Relaxed surfaces of La5Ga2PtNi2Si3BrF (P-3m1)

Miller indices refer to the conventional cell with roughly a = 4.2 Å, c = 44.7 Å. A slab's termination, or an adsorbate's site, needn't be the most stable one. Unless it was free, the lattice is the bulk crystal's, which may come from another functional.

A (11-21) slab (10 Br, 10 F, 20 Ga, 50 La, 20 Ni, 10 Pt and 30 Si atoms), relaxed in r2SCAN+rVV10 with the first 56 atoms held:
150
Lattice="7.2137 0 0 3.6068 44.8384 0 0 0 25.8983" pbc="T T F"
Si 7.214 3.573 11.044
Pt 4.809 3.758 11.053
La 2.405 5.886 11.152
Si 4.809 7.95 11.248
Ni 7.214 7.955 11.248
La 2.405 10.049 11.345
Ni 4.809 12.165 11.444
Si 7.214 12.167 11.444
La 2.405 14.164 11.536
Ga 4.809 16.452 11.643
Ga 7.214 16.695 11.654
La 2.405 18.735 11.749
Br 4.809 20.644 11.838
Br 2.405 23.71 11.98
La 4.809 25.62 12.069
Ga 7.214 27.66 12.164
Ga 2.405 27.902 12.175
La 4.809 30.191 12.282
Si 7.214 32.188 12.374
Ni 9.618 32.19 12.375
La 4.809 34.305 12.473
Ni 7.214 36.4 12.57
Si 9.618 36.404 12.571
La 4.809 38.469 12.666
Pt 9.618 40.596 12.765
Si 7.214 40.782 12.774
La 4.809 42.742 12.865
F 9.618 43.853 12.917
F 1.202 0.405 12.981
La 6.011 1.516 13.033
Si 3.607 3.477 13.124
Pt 1.202 3.662 13.133
La 6.011 5.789 13.232
Si 1.202 7.854 13.328
Ni 3.607 7.858 13.328
La 6.011 9.953 13.425
Ni 1.202 12.068 13.524
Si 3.607 12.071 13.524
La 6.011 14.067 13.617
Ga 8.416 16.356 13.723
Ga 3.607 16.598 13.734
La 6.011 18.638 13.829
Br 8.416 20.548 13.918
Br 6.011 23.614 14.06
La 8.416 25.523 14.149
Ga 3.607 27.563 14.244
Ga 6.011 27.806 14.255
La 8.416 30.094 14.362
Si 3.607 32.091 14.455
Ni 6.011 32.093 14.455
La 8.416 34.209 14.553
Ni 3.607 36.303 14.65
Si 6.011 36.308 14.651
La 8.416 38.372 14.747
Pt 6.011 40.5 14.846
Si 3.607 40.685 14.854
Br 2.568 24.515 7.52
La 4.844 26.482 7.713
Ga 2.308 28.283 7.821
Ga 7.106 29.022 7.78
La 4.421 30.571 7.991
Si 7.156 31.853 8.28
Si 7.129 40.93 8.404
La 4.991 34.435 8.516
Ni 9.389 32.447 8.587
Si 9.745 36.43 8.579
La 4.774 38.728 8.579
Si 3.757 3.711 8.824
Ni 7.456 36.502 8.805
Pt 9.514 40.739 8.767
La 4.694 42.861 8.814
F 1.148 0.498 9.01
La 6.163 1.738 8.984
F 9.716 44.098 8.961
Pt 1.368 3.892 9.132
La 6.032 5.887 9.121
Si 1.112 8.076 9.275
La 5.978 10.152 9.409
La 6.084 14.295 9.439
Ga 3.629 16.544 9.431
Ga 8.393 16.575 9.424
Ni 3.377 8.046 9.505
Si 3.697 12.323 9.454
Br 5.893 24.129 9.49
La 6.036 18.619 9.613
Ni 1.417 12.171 9.68
Br 8.202 20.624 9.838
La 8.437 25.821 9.884
Ga 3.58 27.932 10.016
Ga 6.084 28.029 9.991
Ni 5.99 32.269 10.273
La 8.517 30.273 10.444
Si 3.656 32.311 10.354
La 8.402 34.327 10.417
Ni 3.66 36.514 10.548
La 8.414 38.584 10.542
Si 5.994 36.512 10.55
Pt 6.058 40.677 10.596
Si 3.647 40.859 10.745
La 8.427 42.832 10.713
F 6.041 43.886 10.809
F 4.802 0.546 10.863
La 2.416 1.609 10.879
La 8.404 42.649 15.02
F 6.018 43.712 15.035
F 4.78 0.372 15.089
La 2.393 1.426 15.186
Si 7.174 3.399 15.153
Pt 4.763 3.581 15.302
Si 4.827 7.746 15.348
La 2.406 5.674 15.357
Ni 7.16 7.744 15.35
La 2.418 9.931 15.481
Si 7.165 11.947 15.544
La 2.304 13.985 15.454
Ni 4.831 11.989 15.625
Ga 4.736 16.229 15.907
Ga 7.24 16.326 15.882
La 2.383 18.437 16.015
Br 2.619 23.634 16.061
Ni 9.404 32.087 16.218
La 4.785 25.639 16.285
Br 4.927 20.129 16.408
Si 7.124 31.935 16.445
Ni 7.443 36.212 16.393
Ga 2.428 27.683 16.474
Ga 7.192 27.715 16.467
La 4.737 29.963 16.459
La 4.843 34.107 16.489
Si 9.709 36.182 16.623
La 4.789 38.371 16.777
Pt 9.453 40.366 16.766
F 1.105 0.16 16.937
La 4.657 42.52 16.914
F 9.673 43.76 16.888
La 6.127 1.397 17.084
Pt 1.307 3.519 17.132
Ni 3.364 7.756 17.093
Si 7.064 40.547 17.074
La 6.047 5.53 17.319
Si 1.076 7.828 17.319
Ni 1.432 11.811 17.311
La 5.83 9.824 17.382
Si 3.691 3.328 17.495
Si 3.664 12.405 17.618
La 6.399 13.687 17.907
Ga 3.714 15.236 18.118
Ga 1.299 15.975 18.077
La 5.977 17.776 18.185
Br 8.252 19.743 18.378

A (10-15) slab (8 Br, 8 F, 16 Ga, 40 La, 16 Ni, 8 Pt and 24 Si atoms), relaxed in r2SCAN+rVV10 with the first 45 atoms held:
120
Lattice="4.1648 0 0 2.0824 48.2843 0 0 0 29.1674" pbc="T T F"
F 2.082 40.454 12.181
Si 4.165 6.09 12.601
Si 4.165 32.19 12.742
Si 4.165 45.046 12.734
La 4.165 13.087 12.826
La 2.082 3.674 12.925
Ga 2.082 22.947 12.908
La 4.165 38.973 12.881
Ga 2.082 10.518 13.088
La 2.082 29.792 13.072
La 2.082 42.777 13.116
La 4.165 20.379 13.17
Si 4.165 1.276 13.255
Si 2.082 36.704 13.263
Si 4.165 27.376 13.395
F 4.165 41.296 13.816
Ga 4.165 10.294 14.294
Pt 4.165 36.083 14.309
Ni 2.082 0.831 14.372
La 2.082 7.495 14.463
Ni 2.082 26.929 14.512
La 2.082 33.658 14.629
Br 2.082 14.411 14.656
Br 4.165 17.707 14.687
La 2.082 46.745 14.714
Ni 4.165 5.19 14.831
La 4.165 24.623 14.879
Ga 2.082 21.824 15.048
Ni 4.165 31.288 14.971
Pt 4.165 44.32 15.034
F 4.165 39.107 15.527
Si 2.082 4.743 15.947
Si 2.082 30.843 16.087
Si 2.082 43.699 16.08
La 2.082 11.74 16.172
La 2.082 37.626 16.226
La 4.165 2.327 16.271
Ga 4.165 21.6 16.254
Ga 4.165 9.171 16.434
La 4.165 28.444 16.418
La 2.082 19.032 16.516
La 4.165 41.43 16.462
Si 4.165 35.356 16.609
Si 4.165 48.213 16.601
Si 2.082 26.029 16.741
Br 4.165 20.438 8.033
La 4.165 27.496 8.182
Ni 2.082 29.683 8.283
La 2.082 36.205 8.287
La 4.165 1.034 8.352
Ga 2.082 25.231 8.422
Pt 4.165 46.9 8.4
Ni 4.165 7.593 8.524
Ni 4.165 34.13 8.812
F 4.165 41.715 9.01
Si 2.082 7.304 9.351
La 2.082 14.237 9.435
Ga 4.165 24.41 9.443
Si 2.082 46.521 9.4
Si 2.082 33.485 9.473
Ga 4.165 12.132 9.641
La 2.082 21.91 9.581
La 2.082 40.349 9.619
La 4.165 5.02 9.727
La 4.165 31.105 9.81
Si 4.165 38.126 9.807
La 4.165 44.138 9.837
Si 2.082 2.557 9.95
Si 2.082 28.566 10.202
F 2.082 42.643 10.474
Ga 2.082 11.641 10.914
Pt 2.082 37.486 10.943
Ni 4.165 2.138 11.03
La 4.165 8.872 11.057
Br 4.165 15.77 11.124
Br 2.082 19.235 11.235
Ni 4.165 28.331 11.225
La 4.165 35.048 11.394
La 4.165 48.057 11.429
Ni 2.082 6.502 11.506
Ga 4.165 23.221 11.647
La 2.082 25.91 11.634
Ni 2.082 32.581 11.623
Pt 2.082 45.597 11.603
F 2.082 39.932 17.213
Ni 4.165 25.749 17.631
Ni 2.082 47.829 17.636
La 4.165 6.195 17.724
Ga 2.082 8.942 17.694
Pt 2.082 34.773 17.752
Br 4.165 12.918 18.086
La 4.165 32.38 18.084
La 4.165 45.343 18.14
Ni 2.082 3.809 18.166
Br 2.082 16.34 18.196
La 2.082 23.205 18.312
Ni 2.082 30.067 18.325
Ga 4.165 20.48 18.437
Pt 2.082 42.946 18.417
F 2.082 37.806 18.867
Si 4.165 29.556 19.203
Si 4.165 3.582 19.263
La 2.082 1.076 19.431
Si 4.165 42.318 19.395
La 4.165 36.383 19.509
La 4.165 10.268 19.742
Ga 2.082 19.956 19.685
Si 4.165 25.014 19.693
La 2.082 27.297 19.708
La 2.082 40.142 19.731
Si 2.082 47.086 19.786
Ga 2.082 7.75 19.877
La 4.165 17.855 19.898
Si 2.082 34.004 20.018
F 4.165 38.772 20.369
Ni 4.165 46.879 20.64
Ga 4.165 6.986 20.929
Pt 4.165 33.97 20.981
La 2.082 4.796 21.112
Br 2.082 11.736 21.293
